Relaxed structures from a DFT study of gaseous CCl2Br; name: bromodichloromethyl radical

They can include metastable forms and fragments. An ion may have rearranged or come apart. Learned potentials proposed many of the starting structures.

The neutral form of CCl2Br (1 Br, 1 C and 2 Cl atoms, doublet), relaxed in ωB97X-D3(BJ):
4
pbc="F F F"
C -0.154 0 -0.142
Cl 0.873 -0.955 -1.099
Cl 0.052 1.684 -0.212
Br -0.772 -0.729 1.453

The cation of CCl2Br (1 Br, 1 C and 2 Cl atoms, charge +1, singlet), relaxed in ωB97X-D3(BJ):
4
pbc="F F F"
C 0.019 0.016 -0.029
Cl 0.9 -0.914 -1.053
Cl -0.058 1.636 -0.268
Br -0.861 -0.738 1.35

The anion of CCl2Br (1 Br, 1 C and 2 Cl atoms, charge -1, singlet), relaxed in ωB97X-D3(BJ):
4
pbc="F F F"
C -0.363 -0.128 -0.479
Cl 1.35 -0.8 -0.671
Cl -0.088 1.687 -0.248
Br -0.9 -0.759 1.398
